Relaxed structures: Immm CsS(011) on F-43m GaAs(110)

3 cells of CsS(011) on 4 of GaAs(110), with [3-11] along [1-1-1]; the film is strained by +3.8% and −1.9% in the plane and −0.4% along its normal. The learned potential PET-MAD placed the film on the substrate, for up to three pairs of terminations. DFT then relaxed up to 6 Å on each side of the interface, with the rest of the substrate held and the rest of the film rigid, and the same atoms of each slab alone.

The interface (48 As, 24 Cs, 48 Ga and 24 S atoms), relaxed in r2SCAN+rVV10:
144
Lattice="7.9899 5.6497 0 -7.9899 5.6497 0 0 0 57.6" pbc="T T F"
As -0.008 1.229 6.791
As -4.003 6.878 6.791
As -0.008 6.878 6.791
As 3.987 6.878 6.791
Ga -2.005 2.421 7.46
Ga 1.99 2.421 7.46
Ga -2.005 8.071 7.46
Ga 1.99 8.071 7.46
Ga -0.001 0.015 8.944
Ga -3.996 5.665 8.944
Ga -0.001 5.665 8.944
Ga 3.994 5.665 8.944
As -5.995 4.246 9.044
As -2 4.246 9.044
As 1.995 4.246 9.044
As 5.99 4.246 9.044
As -0.001 1.387 11.01
Ga -1.998 2.811 11.041
Ga 1.997 2.811 11.041
As -3.996 7.037 11.01
As -0.001 7.037 11.01
As 3.994 7.037 11.01
Ga -1.998 8.46 11.041
Ga 1.997 8.46 11.041
Ga 0 0 13.023
As -5.992 4.237 13.023
As -1.998 4.237 13.023
As 1.998 4.237 13.023
As 5.992 4.237 13.023
Ga -3.995 5.65 13.023
Ga 0 5.65 13.023
Ga 3.995 5.65 13.023
As 0 1.412 15.021
Ga -1.998 2.825 15.021
Ga 1.998 2.825 15.021
As -3.995 7.062 15.021
As 0 7.062 15.021
As 3.995 7.062 15.021
Ga -1.998 8.475 15.021
Ga 1.997 8.475 15.021
Ga 0 0 17.018
As -5.992 4.237 17.018
As -1.998 4.237 17.018
As 1.998 4.237 17.018
As 5.992 4.237 17.018
Ga -3.995 5.65 17.018
Ga 0 5.65 17.018
Ga 3.995 5.65 17.018
As 0 1.412 19.016
Ga -1.998 2.825 19.016
Ga 1.998 2.825 19.016
As -3.995 7.062 19.016
As 0 7.062 19.016
As 3.995 7.062 19.016
Ga -1.998 8.475 19.016
Ga 1.997 8.475 19.016
Ga 0 0 21.013
As -5.992 4.237 21.013
As -1.998 4.237 21.013
As 1.998 4.237 21.013
As 5.992 4.237 21.013
Ga -3.995 5.65 21.013
Ga 0 5.65 21.013
Ga 3.995 5.65 21.013
As 0 1.412 23.011
Ga -1.998 2.825 23.011
Ga 1.998 2.825 23.011
As -3.995 7.062 23.011
As 0 7.062 23.011
As 3.995 7.062 23.011
Ga -1.998 8.475 23.011
Ga 1.997 8.475 23.011
As -2.013 4.236 25.003
As 1.999 4.244 25.014
Ga -7.971 5.643 24.98
Ga -4.011 5.643 24.98
Ga -0.003 5.647 25.035
Ga 4.001 5.647 25.035
As 1.999 9.842 25.019
As -1.979 9.885 25.003
As -0.002 1.535 26.922
As -3.988 7.182 26.924
Ga -2.069 2.841 27.016
Ga 1.999 8.398 27.029
Ga -1.922 8.49 27.016
Ga 2 2.963 27.106
As -0.002 6.979 27.108
As 4 6.981 27.107
Ga -3.996 5.311 28.383
Ga 0.003 10.962 28.379
Ga -0.09 5.36 29.029
Ga 4.089 5.357 29.022
As 1.997 9.855 28.99
As -2.147 4.031 29.148
As -1.844 9.682 29.147
As 2 4.064 29.292
Cs -0.456 1.893 31.339
Cs -3.53 7.55 31.342
Cs 2.008 7.533 31.379
S -0.806 5.513 31.558
S 4.808 5.51 31.565
S -5.984 5.355 31.958
S -0.61 6.726 33.279
S 4.625 6.726 33.286
S -5.986 6.682 33.603
Cs 2.009 4.471 33.748
Cs -3.292 4.493 33.869
Cs -0.682 10.14 33.872
Cs -5.955 6.45 36.858
Cs -0.629 6.45 36.858
Cs 4.698 6.45 36.858
S -3.29 4.195 37.441
S 2.036 4.195 37.441
S -0.627 9.845 37.441
S -3.29 5.679 38.945
S 2.037 5.679 38.945
S 7.364 5.679 38.945
Cs -0.626 3.421 39.528
Cs 4.701 3.421 39.528
Cs 2.038 9.071 39.528
Cs -3.292 5.377 42.49
Cs 2.035 5.377 42.49
Cs 7.361 5.377 42.49
S -0.627 3.122 43.074
S -3.29 8.771 43.074
S 2.036 8.771 43.074
S -5.953 4.606 44.578
S -0.626 4.606 44.578
S 4.7 4.606 44.578
Cs -3.289 2.348 45.16
Cs 2.038 2.348 45.16
Cs -0.626 7.997 45.16
Cs -5.964 4.305 48.135
Cs -0.638 4.305 48.135
Cs 4.689 4.305 48.135
S 2.021 2.087 48.647
S -0.642 7.737 48.647
S 4.684 7.737 48.647
S -3.302 3.446 50.27
S 2.024 3.446 50.27
S -0.639 9.096 50.27
Cs -0.635 1.277 50.773
Cs -3.298 6.927 50.773
Cs 2.028 6.927 50.773

The strained slab of Immm CsS(011) alone (24 Cs and 24 S atoms), relaxed in r2SCAN+rVV10:
48
Lattice="7.9899 5.6497 0 -7.9899 5.6497 0 0 0 33.6" pbc="T T F"
Cs -0.635 1.885 7.058
Cs -3.297 7.534 7.058
Cs 2.029 7.534 7.06
S -5.961 5.349 7.522
S -0.635 5.348 7.523
S 4.692 5.349 7.522
S -5.961 6.709 9.141
S -0.635 6.71 9.141
S 4.693 6.709 9.141
Cs -3.297 4.492 9.67
Cs 2.03 4.492 9.669
Cs -0.632 10.141 9.67
Cs -5.947 6.431 12.636
Cs -0.621 6.431 12.636
Cs 4.706 6.431 12.636
S -3.283 4.176 13.22
S 2.044 4.176 13.22
S -0.619 9.826 13.22
S -3.282 5.66 14.723
S 2.045 5.66 14.723
S 7.371 5.66 14.723
Cs -0.618 3.402 15.306
Cs 4.709 3.402 15.306
Cs 2.046 9.052 15.306
Cs -3.284 5.358 18.269
Cs 2.043 5.358 18.269
Cs 7.369 5.358 18.269
S -0.619 3.103 18.852
S -3.282 8.752 18.852
S 2.044 8.752 18.852
S -5.945 4.587 20.356
S -0.618 4.587 20.356
S 4.708 4.587 20.356
Cs -3.281 2.329 20.939
Cs 2.046 2.329 20.939
Cs -0.618 7.978 20.939
Cs -5.956 4.286 23.913
Cs -0.63 4.286 23.913
Cs 4.697 4.286 23.913
S 2.029 2.068 24.426
S -0.634 7.718 24.426
S 4.692 7.718 24.426
S -3.294 3.427 26.048
S 2.032 3.427 26.048
S -0.631 9.077 26.048
Cs -0.627 1.258 26.552
Cs -3.29 6.907 26.552
Cs 2.036 6.907 26.552
